Relaxed structures: Pnnm PtO2(010) on Pnma CaSnO3(001)

3 cells of PtO2(010) on 1 of CaSnO3(001), with [101] along [100]; the film is strained by +3.5% and +1.6% in the plane and −2.8% along its normal. The learned potential PET-MAD placed the film on the substrate, for up to three pairs of terminations. DFT then relaxed up to 6 Å on each side of the interface, with the rest of the substrate held and the rest of the film rigid, and the same atoms of each slab alone.

The interface (14 Ca, 102 O, 30 Pt and 14 Sn atoms), relaxed in r2SCAN+rVV10:
160
Lattice="5.6828 0 0 0 7.8854 0 0 0 56" pbc="T T F"
O 1.856 0.077 7.599
O 1.857 3.865 7.599
O 5.346 5.914 7.813
Ca 2.968 5.916 8.079
Ca 2.935 1.973 8.348
Sn 0.146 4.022 8.543
Sn 0.145 7.806 8.541
O 5.314 1.972 8.609
O 3.999 4.301 9.527
O 4.001 7.527 9.526
O 1.009 4.285 10.338
O 1.01 7.541 10.337
O 2.567 1.97 10.62
Sn 2.828 3.944 11.212
Ca 5.336 5.914 11.226
Sn 2.829 7.883 11.212
Ca 0.265 1.972 11.307
O 3.052 5.915 11.786
O 4.504 0.44 12.339
O 4.503 3.503 12.339
O 1.7 0.425 12.906
O 1.7 3.517 12.906
O 0.218 5.914 13.423
Ca 3.147 1.971 13.916
Sn 0 0 13.993
Sn 0 3.943 13.993
Ca 2.535 5.914 14.07
O 5.465 1.971 14.563
O 3.982 4.368 15.08
O 3.982 7.46 15.08
O 1.141 4.368 15.662
O 1.141 7.46 15.662
O 2.624 1.971 16.178
Sn 2.841 0 16.748
Sn 2.841 3.943 16.748
Ca 5.377 5.914 16.671
Ca 0.306 1.971 16.826
O 3.059 5.914 17.318
O 4.542 0.425 17.835
O 4.542 3.517 17.835
O 1.7 0.425 18.417
O 1.7 3.517 18.417
O 0.218 5.914 18.933
Ca 3.147 1.971 19.426
Sn 0 0 19.503
Sn 0 3.943 19.503
Ca 2.535 5.914 19.581
O 5.465 1.971 20.073
O 3.982 4.368 20.59
O 3.982 7.46 20.59
O 1.169 4.41 21.116
O 1.135 7.457 21.177
O 2.615 1.963 21.69
Ca 5.423 5.873 22.199
Sn 2.858 7.877 22.244
Ca 0.273 1.96 22.312
Sn 2.804 3.957 22.265
O 3.121 5.914 22.839
O 4.47 3.429 23.357
O 4.506 0.494 23.452
O 1.447 3.467 23.755
O 1.712 0.333 23.897
O 0.323 5.875 24.442
Ca 2.888 2.067 24.832
Sn 0.05 0.017 25.019
Sn 5.533 3.975 25.038
Ca 2.635 6.124 25.157
O 3.411 4.139 25.691
O 0.519 1.954 25.834
O 4.288 7.241 26.191
O 1.321 7.322 26.687
O 3.449 1.864 26.984
O 5.492 4.507 27.043
Pt 1.624 1.257 27.616
Pt 3.684 3.747 27.655
Pt 5.41 6.478 27.667
O 5.494 0.519 28.276
O 1.804 3.144 28.265
O 3.656 5.715 28.274
O 2.656 0.509 29.15
O 0.807 5.749 29.176
O 4.526 3.152 29.337
Pt 4.461 1.21 29.831
Pt 0.702 3.836 29.834
Pt 2.582 6.463 29.807
O 0.557 1.935 30.53
O 2.461 4.58 30.531
O 4.341 7.186 30.506
O 1.393 7.282 31.176
O 3.364 1.956 31.296
O 5.293 4.582 31.305
Pt 1.649 1.197 32.03
Pt 3.551 3.825 32.027
Pt 5.44 6.454 32.021
O 0.119 0.298 33.015
O 2.014 2.926 33.015
O 3.908 5.555 33.015
O 2.963 0.297 33.224
O 4.857 2.925 33.224
O 1.069 5.554 33.224
Pt 4.489 1.195 34.22
Pt 0.7 3.824 34.22
Pt 2.594 6.452 34.22
O 0.335 2.09 35.212
O 2.229 4.719 35.212
O 4.123 7.347 35.212
O 3.174 2.092 35.423
O 5.069 4.721 35.423
O 1.28 7.349 35.423
Pt 1.648 1.194 36.419
Pt 3.542 3.822 36.419
Pt 5.436 6.451 36.419
O 0.119 0.298 37.415
O 2.014 2.926 37.415
O 3.908 5.555 37.415
O 2.963 0.297 37.624
O 4.857 2.925 37.624
O 1.069 5.554 37.624
Pt 4.489 1.195 38.62
Pt 0.7 3.824 38.62
Pt 2.594 6.452 38.62
O 0.335 2.09 39.612
O 2.229 4.719 39.612
O 4.123 7.347 39.612
O 3.174 2.092 39.823
O 5.069 4.721 39.823
O 1.28 7.349 39.823
Pt 1.648 1.194 40.819
Pt 3.542 3.822 40.819
Pt 5.436 6.451 40.819
O 0.119 0.298 41.815
O 2.014 2.926 41.815
O 3.908 5.555 41.815
O 2.963 0.297 42.024
O 4.857 2.925 42.024
O 1.069 5.554 42.024
Pt 4.489 1.195 43.02
Pt 0.7 3.824 43.02
Pt 2.594 6.452 43.02
O 0.324 2.104 44.025
O 2.219 4.732 44.025
O 4.113 7.361 44.025
O 3.151 2.114 44.169
O 5.046 4.743 44.169
O 1.257 7.371 44.169
Pt 1.654 1.188 45.191
Pt 3.548 3.817 45.191
Pt 5.442 6.445 45.191
O 0.19 0.238 46.291
O 2.965 0.28 46.337
O 2.084 2.867 46.291
O 4.859 2.908 46.337
O 1.071 5.537 46.337
O 3.979 5.495 46.291
Pt 4.47 1.2 47.335
Pt 0.681 3.828 47.335
Pt 2.575 6.457 47.335
O 0.164 2.205 48.363
O 2.058 4.833 48.363
O 3.953 7.462 48.363

The strained slab of Pnnm PtO2(010) alone (60 O and 30 Pt atoms), relaxed in r2SCAN+rVV10:
90
Lattice="5.6828 0 0 0 7.8854 0 0 0 35.84" pbc="T T F"
O 2.97 2.193 7.038
O 4.865 4.821 7.038
O 1.076 7.45 7.038
Pt 1.62 1.152 8.083
Pt 3.515 3.781 8.083
Pt 5.409 6.409 8.083
O 0.1 0.255 9.059
O 1.994 2.883 9.059
O 3.888 5.512 9.059
O 3.024 0.231 9.196
O 4.918 2.859 9.196
O 1.129 5.488 9.196
Pt 4.506 1.162 10.259
Pt 0.718 3.791 10.259
Pt 2.612 6.42 10.259
O 0.318 2.092 11.268
O 2.213 4.721 11.269
O 4.107 7.349 11.268
O 3.16 2.096 11.407
O 5.054 4.724 11.407
O 1.265 7.353 11.407
Pt 1.655 1.176 12.424
Pt 3.549 3.805 12.424
Pt 5.444 6.433 12.424
O 0.135 0.267 13.412
O 2.029 2.896 13.412
O 3.923 5.524 13.412
O 2.978 0.266 13.621
O 4.873 2.894 13.621
O 1.084 5.523 13.621
Pt 4.504 1.165 14.617
Pt 0.715 3.793 14.617
Pt 2.61 6.422 14.617
O 0.35 2.06 15.609
O 2.245 4.688 15.609
O 4.139 7.317 15.609
O 3.19 2.062 15.82
O 5.084 4.69 15.82
O 1.295 7.319 15.82
Pt 1.663 1.163 16.817
Pt 3.557 3.792 16.817
Pt 5.452 6.42 16.817
O 0.135 0.267 17.812
O 2.029 2.896 17.812
O 3.923 5.524 17.812
O 2.978 0.266 18.021
O 4.873 2.894 18.021
O 1.084 5.523 18.021
Pt 4.504 1.165 19.017
Pt 0.715 3.793 19.017
Pt 2.61 6.422 19.017
O 0.35 2.06 20.009
O 2.245 4.688 20.009
O 4.139 7.317 20.009
O 3.19 2.062 20.22
O 5.084 4.69 20.22
O 1.295 7.319 20.22
Pt 1.663 1.163 21.216
Pt 3.557 3.792 21.216
Pt 5.452 6.42 21.216
O 0.135 0.267 22.212
O 2.029 2.896 22.212
O 3.923 5.524 22.212
O 2.978 0.266 22.421
O 4.873 2.894 22.421
O 1.084 5.523 22.421
Pt 4.504 1.165 23.417
Pt 0.715 3.793 23.417
Pt 2.61 6.422 23.417
O 0.34 2.073 24.422
O 2.234 4.702 24.422
O 4.128 7.33 24.422
O 3.167 2.084 24.566
O 5.061 4.712 24.566
O 1.273 7.341 24.566
Pt 1.669 1.157 25.587
Pt 3.563 3.786 25.587
Pt 5.458 6.414 25.587
O 0.206 0.208 26.688
O 2.981 0.249 26.734
O 2.1 2.836 26.688
O 4.875 2.878 26.734
O 1.086 5.506 26.734
O 3.994 5.465 26.688
Pt 4.485 1.169 27.732
Pt 0.696 3.797 27.732
Pt 2.591 6.426 27.732
O 0.179 2.174 28.76
O 2.074 4.803 28.76
O 3.968 7.431 28.76
